Relaxed structures: Ag2In2Se3Te

In Ag2In2Se3Te, a fraction x of the Ag atoms was replaced by Na. Every composition used one cell of 8 atoms with 2 of these sites, and the atoms and the lattice relaxed.

Ag2In2Se3Te (C2), relaxed in PBEsol+D3 (SIESTA):
{"group": "C2", "cell": {"a": 13.507, "b": 6.021, "c": 6.229, "beta": 116.67}, "sites": [["Ag", "4c", 0.1371, 0.9966, 0.8758], ["In", "4c", 0.1244, 0.4718, 0.3813], ["Se", "2b", 0, 0.2203, 0.5], ["Se", "4c", 0.2489, 0.7286, 0.7405], ["Te", "2a", 0, 0.7486, 0]]}

NaAgIn2Se3Te (P1), relaxed in PBEsol (our DFT code):
8
Lattice="6.7216 -3.2432 -0.0442 6.6041 2.991 -0.0037 -2.9474 0.091 5.7644" pbc="T T T"
Ag 11.169 -0.401 0.684
Se 2.455 1.419 1.669
In 7.176 -0.248 2.173
Se 5.09 -1.714 2.681
In 3.148 -0.233 3.583
Se 7.808 1.156 4.266
Na -0.547 0.229 4.961
Te 3.698 1.454 5.745

NaAgIn2Se3Te (P1), relaxed in r2SCAN (our DFT code):
8
Lattice="6.7227 -3.2574 -0.0889 6.648 3.0933 -0.0526 -2.9975 0.0674 5.8231" pbc="T T T"
Te 6.643 1.373 -0.062
Ag 11.211 -0.256 0.616
Se 2.484 1.474 1.644
In 7.199 -0.227 2.142
Se 5.116 -1.68 2.719
In 3.131 -0.204 3.552
Se 7.84 1.27 4.176
Na -0.659 0.133 5.041

NaAgIn2Se3Te (P1), relaxed in PBEsol+D3 (SIESTA):
8
Lattice="6.7006 -3.2291 0.0195 6.4589 2.7172 0.1252 -2.8269 0.2079 5.7395" pbc="T T T"
Ag 11.004 -0.798 0.921
Se 2.206 1.121 1.761
In 7.114 -0.245 2.205
Se 5.045 -1.772 2.712
In 3.182 -0.31 3.753
Se 7.59 0.902 4.496
Na -0.148 0.596 4.867
Te 3.835 1.551 5.73

Na2In2Se3Te (C2), relaxed in HSE06 (our DFT code):
{"group": "C2", "cell": {"a": 12.963, "b": 6.747, "c": 6.88, "beta": 120.24}, "sites": [["In", "4c", 0.1276, 0.4736, 0.3848], ["Na", "4c", 0.1391, 0.0007, 0.8728], ["Se", "2b", 0, 0.2617, 0.5], ["Se", "4c", 0.25, 0.7245, 0.7076], ["Te", "2a", 0, 0.7034, 0]]}
